Relaxed surfaces of Lu2Hf2O7He (Fd-3m)

Miller indices refer to the conventional cell with roughly a = 10.4 Å. A slab's termination, or an adsorbate's site, needn't be the most stable one. Unless it was free, the lattice is the bulk crystal's, which may come from another functional.

A (110) slab (6 He, 12 Hf, 12 Lu and 42 O atoms), relaxed in r2SCAN with the first 24 atoms held:
72
Lattice="7.3657 0 0 0 10.4167 0 0 0 24.6895" pbc="T T F"
Hf 0 0 11.303
Hf 3.683 0 11.303
O 1.841 0.959 11.303
He 5.524 1.302 11.303
O 5.524 3.563 11.303
O 1.841 3.906 11.303
Lu 0 5.208 11.303
Lu 3.683 5.208 11.303
O 5.524 6.51 11.303
O 1.841 6.853 11.303
He 1.841 9.115 11.303
O 5.524 9.457 11.303
O 3.925 1.302 12.902
O 7.123 1.302 12.902
O 0.242 9.115 12.902
O 3.44 9.115 12.902
Lu 1.841 2.604 13.144
Hf 5.524 2.604 13.144
Hf 1.841 7.812 13.144
Lu 5.524 7.812 13.144
O 3.925 3.906 13.387
O 7.123 3.906 13.387
O 0.242 6.51 13.387
O 3.44 6.51 13.387
He 5.524 3.001 3.676
He 1.841 7.416 3.676
O 1.841 5.19 6.854
O 5.524 5.226 6.854
O 5.524 1.543 7.539
O 1.841 8.874 7.539
Hf 0 5.208 7.599
Hf 3.683 5.208 7.599
Lu 0 0 7.913
Lu 3.683 0 7.913
O 1.841 1.219 7.855
O 5.524 9.197 7.855
O 3.75 3.826 8.942
O 7.299 3.826 8.942
O 0.067 6.591 8.942
O 3.616 6.591 8.942
Hf 5.524 2.582 9.202
Hf 1.841 7.835 9.202
Lu 1.841 2.396 9.628
Lu 5.524 8.021 9.628
O 3.978 1.32 9.709
O 7.071 1.32 9.709
O 0.295 9.097 9.709
O 3.388 9.097 9.709
O 1.841 1.289 14.895
He 5.524 3.924 14.858
He 1.841 6.493 14.858
O 5.524 9.128 14.895
O 5.524 1.56 15.023
O 1.841 4.171 15.045
O 5.524 6.246 15.045
O 1.841 8.856 15.023
Lu 0 0 15.249
Lu 3.683 0 15.249
Hf 0 5.208 15.177
Hf 3.683 5.208 15.177
O 4.139 3.861 16.549
O 6.91 3.861 16.549
O 0.456 6.556 16.549
O 3.227 6.556 16.549
Lu 1.841 2.558 16.58
Lu 5.524 7.859 16.58
Hf 5.524 2.341 16.822
Hf 1.841 8.075 16.822
O 3.696 1.381 16.998
O 7.352 1.381 16.998
O 0.014 9.035 16.998
O 3.669 9.035 16.998

A (100) slab (4 He, 8 Hf, 8 Lu and 28 O atoms), relaxed in r2SCAN with the first 20 atoms held:
48
Lattice="7.3657 0 0 0 7.3657 0 0 0 25.6567" pbc="T T F"
O 1.841 3.683 11.183
O 1.841 0 11.526
O 3.925 2.084 11.526
O 7.123 2.084 11.526
He 5.524 3.683 11.526
O 3.925 5.282 11.526
O 7.123 5.282 11.526
O 5.524 0 11.869
Lu 1.841 1.841 12.828
Hf 5.524 1.841 12.828
Lu 1.841 5.524 12.828
Hf 5.524 5.524 12.828
O 5.524 3.683 13.788
He 5.524 0 14.13
O 3.925 1.599 14.13
O 7.123 1.599 14.13
O 1.841 3.683 14.13
O 3.925 5.767 14.13
O 7.123 5.767 14.13
O 1.841 0 14.473
He 1.841 2.366 5.922
Hf 1.841 5.694 7.765
Lu 5.524 1.875 8.249
O 0.398 4.689 8.36
O 3.285 4.689 8.36
O 0.149 1.922 8.947
O 3.534 1.922 8.947
O 1.841 7.035 9.013
O 5.524 0.023 9.089
O 5.524 3.585 9.497
Hf 0.095 3.596 10.115
Hf 3.588 3.596 10.115
Lu 3.723 0.131 10.375
Lu 7.325 0.131 10.375
Lu 3.723 3.814 15.282
Lu 7.325 3.814 15.282
Hf 0.095 7.279 15.542
Hf 3.588 7.279 15.542
O 5.524 7.268 16.16
O 1.841 3.352 16.644
O 5.524 3.706 16.567
O 0.149 5.605 16.71
O 3.534 5.605 16.71
O 0.398 1.006 17.296
O 3.285 1.006 17.296
Lu 5.524 5.558 17.408
Hf 1.841 2.012 17.892
He 1.841 6.048 19.734

A (331) slab (10 He, 20 Hf, 20 Lu and 70 O atoms), relaxed in r2SCAN with the first 45 atoms held:
120
Lattice="7.3657 0 0 3.6828 16.0531 0 0 0 26.9059" pbc="T T F"
O 5.524 6.003 11.362
Hf 3.683 5.069 11.582
Hf 7.366 5.069 11.582
Hf 5.524 13.096 11.582
Lu 9.207 13.096 11.582
O 1.841 4.136 11.802
He 5.524 3.802 11.881
O 3.925 11.884 12.117
O 7.123 11.884 12.117
O 5.524 1.601 12.399
O 1.841 1.267 12.478
O 3.44 9.35 12.714
O 7.608 9.35 12.714
Lu 0 0 12.777
Lu 3.683 0 12.777
O 3.44 6.704 12.84
O 7.608 6.704 12.84
Hf 1.841 8.027 12.777
Lu 5.524 8.027 12.777
O 9.207 14.786 13.076
O 5.524 14.452 13.154
O 3.925 4.169 13.437
O 7.123 4.169 13.437
He 5.524 12.251 13.673
O 9.207 11.917 13.752
Lu 1.841 2.957 13.972
Hf 5.524 2.957 13.972
Hf 3.683 10.984 13.972
Hf 7.366 10.984 13.972
O 5.524 10.05 14.192
He 9.207 9.716 14.27
O 3.925 1.745 14.506
O 7.123 1.745 14.506
O 1.841 7.515 14.789
O 5.524 7.182 14.868
O 3.925 15.264 15.104
O 7.123 15.264 15.104
Lu 3.683 5.914 15.167
Lu 7.366 5.914 15.167
O 3.925 12.618 15.229
O 7.123 12.618 15.229
Hf 5.524 13.941 15.167
Lu 9.207 13.941 15.167
O 5.524 4.313 15.544
O 1.841 4.647 15.465
He 5.524 0.675 5.024
O 1.841 5.693 7.542
O 5.524 5.49 8.007
O 3.854 10.963 8.032
O 7.194 10.963 8.032
Hf 5.524 12.003 8.124
Lu 9.207 12.129 8.089
O 3.614 13.582 8.145
O 7.435 13.582 8.145
O 5.524 2.775 8.286
Lu 3.681 4.32 8.343
Lu 7.368 4.32 8.343
O 1.841 3.116 8.542
O 3.623 8.248 8.729
O 7.425 8.248 8.729
O 5.524 15.966 8.673
Hf 1.841 7.166 8.815
O 9.207 16.006 8.82
Lu 5.524 7.154 9.241
Hf 3.707 15.325 9.169
Hf 7.342 15.325 9.169
He 5.524 13.882 9.459
O 3.262 5.917 9.826
O 7.786 5.917 9.826
Hf 5.524 1.931 10.045
O 5.524 11.742 10.017
Lu 3.63 9.875 10.111
Lu 7.418 9.875 10.111
O 9.207 11.502 10.064
Lu 1.841 2.216 10.415
O 4.03 3.414 10.408
O 7.019 3.414 10.408
O 3.718 0.822 10.554
O 7.33 0.822 10.554
O 9.207 8.6 10.727
O 5.524 8.917 10.793
O 3.772 14.274 10.954
O 7.277 14.274 10.954
He 1.841 6.461 11.336
O 3.418 10.012 15.832
O 7.631 10.012 15.832
He 5.524 2.027 16.036
Lu 5.524 9.091 16.139
O 1.841 1.745 16.216
Hf 3.684 0.737 16.424
Hf 7.365 0.737 16.424
Hf 9.207 8.994 16.564
He 5.524 15.573 16.589
O 9.207 15.907 16.695
O 3.587 7.722 17.121
O 7.461 7.722 17.121
O 9.207 13.055 17.107
O 5.524 13.346 17.163
Lu 1.841 3.506 17.309
Hf 5.524 3.817 17.446
O 3.965 2.579 17.526
O 7.083 2.579 17.526
Lu 3.691 11.796 17.462
Lu 7.358 11.796 17.462
O 5.524 10.606 17.645
O 3.833 5.087 17.912
O 7.215 5.087 17.912
O 9.207 10.372 17.982
O 4.081 15.789 18.175
O 6.968 15.789 18.175
Lu 9.207 14.517 18.539
Hf 3.693 6.806 18.797
Hf 7.355 6.806 18.797
Hf 5.524 14.357 18.795
O 3.733 13.343 19.157
O 7.316 13.343 19.157
O 1.841 6.841 19.539
O 5.524 7.032 19.547
He 5.524 3.456 20.501
He 9.207 10.916 21.603

A (111) slab (4 He, 8 Hf, 8 Lu and 28 O atoms), relaxed in r2SCAN with the first 16 atoms held:
48
Lattice="7.3657 0 0 -3.6828 6.3789 0 0 0 27.0702" pbc="T T F"
O -1.841 5.316 11.933
O 0.242 2.266 12.131
O 3.44 2.266 12.131
O 1.841 5.036 12.131
He 1.841 3.189 13.436
O 3.925 0.14 13.634
O 7.123 0.14 13.634
O 5.524 2.91 13.634
Hf 0 2.126 14.188
Hf 3.683 2.126 14.188
Lu -1.841 5.316 14.188
Hf 1.841 5.316 14.188
O 1.841 1.343 14.742
O 0.242 4.113 14.742
O 3.44 4.113 14.742
He 5.524 1.063 14.94
O 0.302 2.3 7.612
O 3.381 2.3 7.612
O 1.841 4.967 7.612
O -1.841 3.585 8.047
O -3.34 6.181 8.047
O -0.343 6.181 8.047
Lu 5.524 1.063 8.121
Hf 1.841 1.098 8.226
Hf 0.031 4.235 8.226
Hf 3.652 4.235 8.226
He 1.841 3.189 9.043
O 1.841 1.256 10.211
O 0.167 4.156 10.211
O 3.516 4.156 10.211
O 5.524 1.063 10.278
Hf 1.841 3.189 11.222
Lu 3.709 0.015 11.475
Lu 7.339 0.015 11.475
Lu 5.524 3.159 11.475
O -0.373 1.911 16.089
O 4.056 1.911 16.089
O 1.841 5.747 16.089
O -1.841 5.316 16.223
Lu 1.841 1.024 17.162
Lu -0.034 4.272 17.162
Lu 3.717 4.272 17.162
Hf 5.524 1.063 17.483
O 1.841 3.189 17.553
O 3.768 0.049 18.002
O 7.281 0.049 18.002
O 5.524 3.091 18.002
He 5.524 1.063 21.289
